Relaxed structures from a DFT study of an O vacancy near the interface of Al2O3 on GaN(0001)

They can include metastable forms and reference structures, such as a clean host or a free molecule. Learned potentials proposed many of the starting structures, and made any amorphous part.

A periodic cell (Al104Ga150H8N150O157), relaxed in HSE06:
569
Lattice="11.037 11.47 0 -11.92 11.47 0 -0.3313 -0.3754 23.6772" pbc="T T T"
N -3.621 5.507 0.047
N 0.797 10.094 0.038
N -4.057 16.963 0.05
N 0.35 21.554 0.043
N 2.53 4.001 0.098
N -0.528 4.797 0.1
N -3.179 13.924 0.119
N 8.298 13.929 0.121
N 2.084 15.478 0.069
N -0.965 16.25 0.13
N 0.334 1.688 0.2
N 4.748 6.265 0.17
N 6.96 8.55 0.158
N -4.518 8.561 0.157
N -7.577 9.364 0.193
N 3.905 9.367 0.188
N -5.384 11.643 0.243
N 6.099 11.643 0.239
N -0.104 13.16 0.198
N 4.305 17.74 0.179
N 1.685 7.066 0.257
N -1.436 7.845 0.297
N -2.323 10.897 0.282
N 9.151 10.881 0.297
N 1.239 18.533 0.263
N -1.878 19.296 0.3
Ga -8.938 10.625 0.748
Ga 2.546 10.631 0.741
Ga -6.766 12.953 0.679
Ga 4.721 12.958 0.672
Ga -9.765 13.662 0.71
Ga 1.72 13.669 0.697
Ga -4.569 15.206 0.678
Ga 6.916 15.215 0.672
Ga 3.869 15.941 0.75
Ga -1.003 3.023 0.759
Ga 1.215 5.244 0.791
Ga -1.9 6.008 0.791
Ga -4.922 6.755 0.776
Ga 3.481 7.574 0.816
Ga 0.343 8.361 0.831
Ga -5.814 9.829 0.832
Ga 5.668 9.829 0.827
Ga -0.51 11.339 0.8
Ga -1.445 14.476 0.777
Ga -7.608 15.941 0.757
Ga 0.785 16.711 0.801
Ga -2.344 17.469 0.807
Ga -5.367 18.217 0.774
Ga 3.036 19.044 0.826
Ga -0.104 19.826 0.84
Ga -0.958 22.808 0.801
Ga -2.795 9.09 0.885
Ga 8.681 9.078 0.893
Ga -3.623 12.2 0.857
Ga 7.86 12.204 0.856
N 2.109 2.203 2.682
N -0.978 2.979 2.719
N 4.305 4.493 2.721
N 1.223 5.266 2.74
N -1.868 6.02 2.749
N -4.952 6.794 2.737
N 6.527 6.789 2.736
N -8.943 10.625 2.716
N 2.539 10.628 2.707
N -0.528 11.379 2.742
N 10.951 11.377 2.746
N -6.741 12.915 2.673
N 4.742 12.917 2.665
N 1.67 13.677 2.672
N -1.422 14.445 2.727
N -4.528 15.2 2.681
N 6.953 15.204 2.678
N 3.862 15.965 2.715
N 0.784 16.736 2.745
N 3.435 7.566 2.756
N 0.352 8.336 2.768
N -2.76 9.098 2.809
N 8.719 9.092 2.816
N -5.836 9.859 2.77
N 5.646 9.858 2.764
N -3.637 12.165 2.784
N 7.845 12.166 2.784
N -2.31 17.486 2.759
N 2.992 19.037 2.763
N -0.092 19.804 2.776
Ga -8.493 12.408 3.35
Ga 2.99 12.411 3.34
Ga -6.284 14.687 3.338
Ga 5.197 14.69 3.33
Ga 0.348 1.702 3.36
Ga 2.543 3.98 3.359
Ga -0.54 4.755 3.383
Ga -3.639 5.504 3.356
Ga 4.759 6.276 3.359
Ga 1.669 7.046 3.388
Ga -1.423 7.807 3.384
Ga -4.526 8.573 3.408
Ga 6.951 8.571 3.407
Ga -7.614 9.361 3.378
Ga 3.867 9.361 3.369
Ga 0.795 10.116 3.398
Ga -2.303 10.888 3.399
Ga 9.176 10.887 3.402
Ga -5.418 11.659 3.373
Ga 6.064 11.659 3.367
Ga -0.088 13.171 3.357
Ga -3.198 13.957 3.374
Ga 8.284 13.96 3.369
Ga 2.106 15.45 3.361
Ga -0.98 16.222 3.388
Ga -4.083 16.971 3.362
Ga 4.319 17.747 3.359
Ga 1.228 18.517 3.397
Ga -1.865 19.275 3.394
Ga 0.35 21.586 3.408
N 0.343 1.695 5.323
N 2.534 3.984 5.322
N -0.541 4.751 5.34
N -3.634 5.519 5.311
N 4.754 6.292 5.314
N 1.659 7.044 5.338
N -1.422 7.811 5.336
N -7.618 9.361 5.333
N 3.863 9.36 5.321
N 0.78 10.109 5.342
N -2.301 10.886 5.347
N -5.41 11.656 5.326
N 6.072 11.654 5.318
N -8.501 12.408 5.313
N 2.98 12.41 5.301
N -0.097 13.167 5.316
N -3.186 13.943 5.332
N 8.295 13.942 5.329
N -6.282 14.695 5.302
N 5.198 14.697 5.293
N 2.095 15.457 5.321
N -0.981 16.222 5.342
N -4.076 16.988 5.316
N 4.313 17.763 5.315
N 1.218 18.515 5.346
N -1.861 19.28 5.346
N -4.519 8.592 5.352
N 6.96 8.591 5.351
N 9.18 10.884 5.352
N 0.339 21.579 5.355
Ga 4.308 4.502 5.926
Ga -4.952 6.797 5.948
Ga 6.525 6.799 5.95
Ga 3.426 7.571 5.945
Ga 4.742 12.921 5.947
Ga 6.96 15.21 5.949
Ga 3.872 15.971 5.925
Ga -0.094 -0.081 5.998
Ga 2.098 2.203 5.978
Ga -0.975 2.966 5.979
Ga 1.219 5.263 5.984
Ga -1.872 6.027 5.96
Ga 0.339 8.323 5.979
Ga -2.737 9.094 5.97
Ga 8.739 9.094 5.975
Ga -5.85 9.873 5.965
Ga 5.629 9.875 5.96
Ga -8.939 10.633 5.984
Ga 2.541 10.632 5.969
Ga -0.534 11.389 5.985
Ga -3.638 12.154 5.964
Ga 7.84 12.154 5.964
Ga -6.741 12.92 5.957
Ga 1.66 13.673 5.97
Ga -1.416 14.437 5.974
Ga -4.52 15.211 5.954
Ga 0.779 16.733 5.987
Ga -2.313 17.496 5.965
Ga 2.986 19.039 5.954
Ga -0.101 19.793 5.991
N 2.089 2.202 7.945
N -0.965 2.955 7.943
N -4.073 3.742 7.901
N 4.306 4.514 7.874
N -1.878 6.024 7.911
N -4.942 6.817 7.893
N 6.534 6.82 7.894
N -8.058 7.579 7.906
N 3.418 7.579 7.893
N 0.339 8.317 7.933
N -2.721 9.096 7.92
N 8.756 9.093 7.926
N -5.855 9.887 7.917
N 5.624 9.889 7.909
N -8.951 10.636 7.94
N 2.527 10.632 7.918
N -0.526 11.379 7.939
N -3.64 12.145 7.921
N 7.839 12.141 7.921
N -6.757 12.925 7.912
N 4.729 12.924 7.895
N 1.65 13.674 7.932
N -1.409 14.429 7.935
N -4.515 15.215 7.907
N 3.87 15.984 7.871
N -2.318 17.495 7.916
N -0.099 19.787 7.948
N -0.082 -0.092 7.959
N 1.211 5.263 7.956
N 0.77 16.735 7.959
Ga -2.749 2.455 8.537
Ga 2.562 3.984 8.542
Ga -6.713 6.304 8.487
Ga 4.759 6.308 8.48
Ga -4.505 8.618 8.511
Ga 6.967 8.623 8.516
Ga -7.623 9.366 8.548
Ga 3.856 9.366 8.536
Ga -3.187 13.929 8.537
Ga -6.293 14.712 8.506
Ga 5.188 14.704 8.508
Ga 2.126 15.454 8.533
Ga 0.341 1.674 8.633
Ga -0.581 4.755 8.576
Ga -3.641 5.53 8.552
Ga 1.669 7.061 8.566
Ga -1.421 7.792 8.577
Ga -10.695 10.086 8.618
Ga 0.782 10.089 8.599
Ga -2.292 10.884 8.571
Ga 9.182 10.882 8.578
Ga -5.418 11.677 8.563
Ga 6.057 11.678 8.569
Ga -8.51 12.408 8.598
Ga 2.979 12.403 8.573
Ga -0.102 13.144 8.612
Ga -1.021 16.224 8.577
Ga -4.083 17.007 8.553
Ga 1.232 18.528 8.578
Ga -1.862 19.262 8.582
N -6.698 6.326 10.409
N 4.77 6.331 10.4
N -4.494 8.672 10.443
N 6.974 8.677 10.448
N -6.296 14.733 10.442
N 5.183 14.721 10.44
N -2.745 2.456 10.471
N 2.594 3.983 10.505
N -0.609 4.754 10.549
N -3.67 5.532 10.512
N 1.688 7.039 10.546
N -1.419 7.761 10.529
N -7.635 9.381 10.496
N 3.843 9.376 10.475
N -2.272 10.897 10.519
N 9.202 10.886 10.526
N -5.453 11.729 10.525
N 6.022 11.73 10.527
N 2.953 12.397 10.528
N -3.183 13.935 10.475
N 2.158 15.454 10.492
N -4.113 17.015 10.516
N -1.858 19.229 10.536
N 0.337 1.64 10.641
N -10.679 10.023 10.592
N 0.791 10.032 10.561
N -8.538 12.412 10.579
N -0.11 13.114 10.602
N -1.05 16.223 10.554
N 1.256 18.501 10.564
Ga -4.089 3.721 11.049
Ga 1.215 5.23 10.999
Ga -4.525 15.203 11.037
Ga 0.779 16.687 11.004
Ga -1.018 2.943 11.139
Ga 4.368 4.578 11.066
Ga -4.965 6.87 11.066
Ga 6.496 6.879 11.062
Ga -7.988 7.584 11.096
Ga 3.477 7.591 11.087
Ga -2.709 9.118 11.085
Ga 8.758 9.107 11.092
Ga -5.849 9.917 11.06
Ga 5.613 9.927 11.079
Ga -1.445 14.408 11.139
Ga 3.935 16.033 11.065
Ga 2.092 2.243 11.226
Ga 0.33 8.253 11.231
Ga -8.947 10.617 11.221
Ga 2.53 10.613 11.194
Ga 7.826 12.15 11.175
Ga -3.642 12.153 11.167
Ga -6.789 13.012 11.156
Ga 4.674 13.005 11.194
Ga 1.669 13.685 11.155
Ga -1.954 6.031 11.274
Ga -12.009 11.268 11.285
Ga -0.517 11.283 11.282
Ga -2.392 17.5 11.274
Ga -0.111 19.7 11.25
H -3.619 12.122 12.707
H 7.871 12.105 12.713
O 1.138 5.042 12.828
O -4.875 7.391 12.825
O 6.561 7.387 12.825
O 0.671 16.476 12.836
O -7.577 7.496 12.895
O 3.849 7.495 12.89
O -2.404 8.994 12.915
O -6.136 9.956 12.88
O 5.291 9.983 12.892
O 6.886 14.823 12.871
O -4.587 14.86 12.867
O -7.123 16.301 12.897
O 4.361 16.262 12.9
O -2.868 20.404 12.918
O -7.187 13.542 12.966
O 4.254 13.491 12.98
O 1.412 13.885 12.989
O 1.891 2.495 13.115
O -1.069 3.014 13.056
O -2.47 6.154 13.117
O 0.236 7.907 13.131
O -0.254 10.748 13.083
O 2.55 10.832 13.07
O -1.499 14.471 13.082
O -2.896 17.599 13.136
O -0.229 19.288 13.148
O -0.726 22.137 13.082
O -8.913 10.87 13.165
Al -3.315 7.688 13.659
Al -3.813 19.126 13.663
Al 0.527 3.598 13.782
Al -6.141 8.333 13.817
Al 5.264 8.37 13.809
Al 5.201 14.811 13.758
Al -6.252 14.903 13.751
Al 0.133 15.009 13.772
Al -2.727 2.903 13.893
Al 3.995 6.062 13.938
Al 0.839 6.421 13.897
Al -3.17 14.385 13.884
Al 3.613 17.521 13.92
Al 0.411 17.829 13.933
Al -7.277 10.777 13.971
Al 4.128 10.876 13.982
Al -0.904 9.233 14.055
Al -1.392 20.604 14.079
Al -8.611 13.611 14.204
Al -10.444 11.046 14.276
Al 1.139 11.16 14.279
Al 2.549 13.839 14.384
O -0.355 5.424 14.733
O -3.24 12.806 14.737
O 8.26 12.795 14.749
O 2.008 17.658 14.744
O 2.401 6.219 14.779
O 6.95 8.618 14.849
Al -2.134 5.764 14.918
O -4.489 8.603 14.858
O -0.709 16.729 14.852
Al -2.564 17.215 14.915
O 5.083 6.858 15.043
O -7.169 9.367 15.006
O 4.212 9.396 14.994
O -6.402 11.944 14.967
O 5.137 11.927 14.985
O -7.767 15.118 14.974
O 3.735 15.096 14.989
O -6.369 6.836 15.066
O -1.868 7.673 15.095
O -2.298 19.097 15.105
O 0.481 0.759 15.202
O -2.455 4.021 15.182
O 0.729 9.66 15.219
O 9.439 10.229 15.2
O -1.995 10.283 15.222
O 2.681 12.19 15.158
O 0.023 12.272 15.181
O -5.243 14.445 15.21
O 6.266 14.436 15.219
O -2.945 15.506 15.175
O 0.232 21.008 15.222
O 1.031 14.592 15.288
Al 9.73 11.945 15.384
Al -1.727 12.01 15.36
O 0.825 3.379 15.518
Al -4.87 12.622 15.546
Al 6.62 12.632 15.584
O -3.941 5.923 15.656
O -4.392 17.419 15.667
Al -3.45 9.598 15.932
Al 7.952 9.636 15.927
Al -4.943 7.308 16.137
Al 6.48 7.321 16.122
Al -3.974 4.207 16.303
Al -4.448 15.696 16.292
Al -0.113 4.789 16.451
Al 2.35 6.418 16.547
O -4.22 11.05 16.506
Al 4.096 12.298 16.487
Al -7.364 12.361 16.524
Al 2.035 17.986 16.48
O 7.284 11.098 16.554
Al 0.259 13.522 16.603
Al -0.554 16.646 16.649
Al 0.58 1.96 16.672
Al 4.016 9.112 16.68
Al -7.365 9.17 16.702
Al -7.567 15.431 16.714
Al 3.906 15.43 16.723
O -8.826 8.221 16.836
O -1.547 13.038 16.779
O 0.322 18.151 16.812
O -1.143 1.345 16.885
O -1.724 5.756 16.936
O 2.506 8.169 16.863
Al 0.985 9.177 16.881
Al 0.502 20.389 16.871
O 0.746 6.183 17.018
Al -1.819 7.535 17.032
O -2.171 17.315 16.969
Al -2.351 19.088 17.04
O -3.469 8.248 17.091
O 7.93 8.279 17.083
O -5.712 12.897 17.166
O 5.723 12.889 17.192
O -8.064 13.845 17.316
O 3.394 13.827 17.272
O 3.277 5.205 17.432
O 5.29 8.022 17.35
O -6.112 8.053 17.365
O -0.673 8.856 17.417
O 3.968 10.735 17.444
O -5.981 15.971 17.374
O 5.485 15.984 17.362
O 2.77 16.682 17.402
O -1.201 20.367 17.444
O -7.464 10.782 17.462
O -0.282 15.134 17.476
O -0.191 3.466 17.682
O -2.978 3.768 17.791
O -3.395 15.301 17.767
Al -4.751 11.781 18.031
Al -2.39 13.914 18.009
Al -1.84 2.453 18.066
Al 6.734 11.84 18.078
O -10.386 12.844 18.111
O 1.077 12.903 18.123
O -9.951 9.793 18.448
O 1.563 9.89 18.468
Al -2.384 5.312 18.676
O -3.401 12.61 18.704
Al -2.855 16.826 18.712
O 8.072 12.649 18.776
O -1.747 7.181 18.973
Al -8.647 13.781 18.979
Al 2.881 13.796 18.965
O -2.245 18.674 19.021
Al -6.397 7.676 19.075
Al 5.059 7.668 19.073
Al -1.184 9.307 19.085
Al -1.649 20.776 19.128
O -5.548 10.784 19.242
O 5.908 10.794 19.237
Al -10.387 11.408 19.18
Al 1.1 11.479 19.201
Al -6.035 16.099 19.202
Al 5.467 16.103 19.183
Al 4.09 10.653 19.344
O -0.624 11.036 19.264
Al -0.106 14.95 19.348
O -1.071 22.475 19.328
O 2.109 3.667 19.355
Al 2.922 5.305 19.376
O -6.826 6.009 19.406
O 4.649 6.004 19.447
O -7.726 8.819 19.416
O 3.737 8.815 19.408
O -2.775 10.105 19.358
O 8.68 10.106 19.391
Al -7.369 10.656 19.378
O 1.725 15.148 19.385
O -1.202 16.432 19.436
Al 2.495 16.797 19.379
O 1.218 18.107 19.438
Al 0.279 3.444 19.469
O 1.686 6.647 19.493
O -1.357 13.69 19.451
O -0.914 2.141 19.615
O -0.824 4.92 19.617
Al 1.935 8.452 19.643
O -8.526 12.055 19.602
O 2.96 12.08 19.593
Al 1.497 19.911 19.649
O -3.934 5.202 19.698
Al 9.414 11.948 19.716
Al -2.042 11.977 19.67
O -7.12 14.74 19.691
O 4.383 14.744 19.67
O -4.385 16.655 19.713
Al -0.184 6.651 19.81
Al -0.654 18.134 19.836
O 6.483 8.098 19.943
Al -4.344 9.678 19.872
Al 7.101 9.689 19.879
O -4.98 8.098 19.957
O 0.114 8.514 20.062
O -0.34 19.956 20.097
O -10.329 11.159 21.132
O 1.132 11.209 21.128
O 3.05 5.115 21.311
O -7.493 10.615 21.33
O 3.972 10.622 21.315
O 0.094 15.091 21.299
O 2.606 16.622 21.307
O 0.549 3.61 21.358
O -2.592 12.11 21.397
O 8.851 12.075 21.443
O -5.187 13.563 21.354
O 6.286 13.555 21.363
O -9.437 8.635 21.468
O 2.034 8.671 21.463
O -6.113 16.238 21.549
O 5.365 16.249 21.54
O -2.535 3.858 21.606
Al -3.875 5.134 21.642
O -0.661 6.367 21.581
O 7.225 9.747 21.649
O -4.222 9.759 21.639
O -8.519 13.74 21.558
O 2.974 13.758 21.554
Al -6.685 14.411 21.558
Al 4.803 14.417 21.558
O -2.955 15.32 21.59
O -1.153 17.772 21.567
O -3.447 6.926 21.731
O -6.647 7.642 21.749
O 4.818 7.642 21.748
O -1.438 9.279 21.748
Al -8.762 11.914 21.676
Al 2.726 11.931 21.672
Al -4.321 16.592 21.658
O -3.91 18.383 21.734
Al 0.477 9.604 21.761
Al 1.798 15.116 21.845
O -1.9 20.719 21.76
Al 0.032 21.05 21.769
Al 2.243 3.632 21.889
Al -0.879 4.548 21.858
Al -4.841 8.07 21.898
Al 6.62 8.061 21.895
Al -3.577 13.605 21.913
Al 7.902 13.601 21.908
Al -1.31 15.974 21.924
Al 4.476 5.89 21.98
Al -7.817 8.998 22.015
Al 3.657 9.009 22.009
Al 4.041 17.367 21.996
Al -1.841 7.542 22.148
Al -2.704 10.487 22.14
Al 8.751 10.457 22.156
Al -2.303 18.986 22.152
H -0.017 1.295 22.858
H 1.339 6.717 22.916
H -5.681 11.237 22.901
H 5.807 11.24 22.898
H -0.457 12.766 22.857
H 0.908 18.187 22.922
N -8.832 11.977 23.658
N 2.653 11.985 23.65
N -6.663 14.333 23.661
N 4.818 14.341 23.66
